Relaxed structures: Fm-3m K2S(110) on Fm-3m PbS(110)

2 cells of K2S(110) on 3 of PbS(110), with [001] along [1-1-2]; the film is strained by −1.2% and −1.2% in the plane and +1.1% along its normal. The learned potential PET-MAD placed the film on the substrate, for up to three pairs of terminations. DFT then relaxed up to 6 Å on each side of the interface, with the rest of the substrate held and the rest of the film rigid, and the same atoms of each slab alone.

The interface (28 K, 33 Pb and 47 S atoms), relaxed in r2SCAN+rVV10:
108
Lattice="4.2033 5.9444 0 -8.4066 5.9444 0 0 0 53.76" pbc="T T F"
Pb 0.002 0.223 7.243
Pb -4.202 6.167 7.243
Pb 0.002 6.167 7.243
S -0.003 2.885 7.318
S -4.206 8.829 7.318
S -0.003 8.829 7.318
S -6.305 5.978 9.093
S -2.101 5.978 9.093
S 2.102 5.978 9.093
Pb -2.104 3.016 9.161
Pb 2.099 3.016 9.161
Pb -2.104 8.96 9.161
Pb -0.002 0.081 11.463
S 0.002 2.871 11.491
Pb -4.205 6.025 11.463
Pb -0.002 6.025 11.463
S -4.201 8.815 11.491
S 0.002 8.815 11.491
Pb -2.102 2.972 13.486
Pb 2.102 2.972 13.486
S -6.305 5.944 13.486
S -2.102 5.944 13.486
S 2.102 5.944 13.486
Pb -2.102 8.917 13.486
Pb 0 0 15.588
S -4.203 2.972 15.588
S 0 2.972 15.588
Pb -4.203 5.944 15.588
Pb 0 5.944 15.588
S -4.203 8.917 15.588
Pb -2.102 2.972 17.689
Pb 2.102 2.972 17.689
S -6.305 5.944 17.689
S -2.102 5.944 17.689
S 2.102 5.944 17.689
Pb -2.102 8.917 17.689
Pb 0 0 19.791
S -4.203 2.972 19.791
S 0 2.972 19.791
Pb -4.203 5.944 19.791
Pb 0 5.944 19.791
S -4.203 8.917 19.791
Pb -2.102 2.972 21.893
Pb 2.102 2.972 21.893
S -6.305 5.944 21.893
S -2.102 5.944 21.893
S 2.102 5.944 21.893
Pb -2.102 8.917 21.893
Pb -0.067 0.058 23.898
S -0.048 2.933 23.948
Pb -4.192 5.976 23.911
S -4.18 8.836 23.901
S 0.011 8.865 23.929
Pb -0.072 5.98 24
Pb 2.057 3.057 26.005
S 2.171 5.961 26.08
S -2.145 5.929 26.238
S -6.359 5.972 26.236
Pb -2.064 8.873 26.238
Pb -2.302 2.993 26.309
Pb -0.029 0.128 27.895
S 0.046 2.881 27.952
S -4.205 8.993 28.054
Pb -0.259 5.82 28.276
Pb -4.558 6.361 28.316
S -0.167 8.688 28.326
K 2.089 4.09 30.252
K -2.419 7.938 30.599
K -0.47 1.874 30.844
S -1.238 5.009 30.789
S -5.704 7.06 30.832
K -4.209 4.341 30.958
S 2.865 5.983 33.343
K -0.218 6.063 33.408
K -4.555 8.855 33.358
K -2.36 3.076 33.483
K -6.662 5.886 33.469
S -1.337 8.955 33.471
K -0.292 1.513 36.035
K -4.495 4.486 36.035
S -1.332 4.499 36.036
K 1.828 4.507 36.035
S -5.536 7.471 36.036
K -2.375 7.48 36.035
K -2.375 3.021 38.668
K -6.579 5.994 38.668
K -0.292 5.972 38.668
S 2.871 5.985 38.669
K -4.495 8.944 38.668
S -1.332 8.957 38.669
K -0.292 1.513 41.301
K -4.495 4.486 41.301
S -1.332 4.499 41.302
K 1.828 4.507 41.301
S -5.536 7.471 41.302
K -2.375 7.48 41.301
K -2.383 3.011 43.877
K -6.586 5.983 43.877
K -0.282 5.986 43.882
K -4.485 8.958 43.882
S 2.868 5.986 43.992
S -1.335 8.958 43.992
S -1.331 4.494 46.376
S -5.535 7.466 46.376
K -0.22 1.612 46.543
K 1.76 4.405 46.54
K -4.424 4.585 46.543
K -2.443 7.377 46.54

The strained slab of Fm-3m K2S(110) alone (28 K and 14 S atoms), relaxed in r2SCAN+rVV10:
42
Lattice="4.2033 5.9444 0 -8.4066 5.9444 0 0 0 28.8" pbc="T T F"
K -0.216 1.605 6.526
K 1.764 4.398 6.526
K -4.42 4.577 6.526
K -2.439 7.37 6.526
S -1.328 4.486 6.692
S -5.531 7.458 6.692
S 2.872 5.977 9.076
S -1.331 8.949 9.076
K -2.379 3.003 9.19
K -6.583 5.975 9.19
K -0.278 5.977 9.186
K -4.482 8.949 9.186
K -0.289 1.505 11.766
K -4.492 4.477 11.766
S -1.329 4.49 11.767
K 1.831 4.499 11.766
S -5.533 7.462 11.767
K -2.372 7.471 11.766
K -2.372 3.013 14.399
K -6.576 5.985 14.399
K -0.289 5.963 14.399
S 2.874 5.976 14.4
K -4.492 8.935 14.399
S -1.329 8.948 14.4
K -0.289 1.505 17.032
K -4.492 4.477 17.032
S -1.329 4.49 17.033
K 1.831 4.499 17.032
S -5.533 7.462 17.033
K -2.372 7.471 17.032
K -2.38 3.003 19.608
K -6.583 5.975 19.608
K -0.279 5.977 19.613
K -4.482 8.949 19.613
S 2.871 5.977 19.723
S -1.332 8.949 19.723
S -1.328 4.485 22.107
S -5.532 7.457 22.107
K -0.217 1.604 22.274
K 1.763 4.396 22.271
K -4.421 4.576 22.274
K -2.44 7.369 22.271
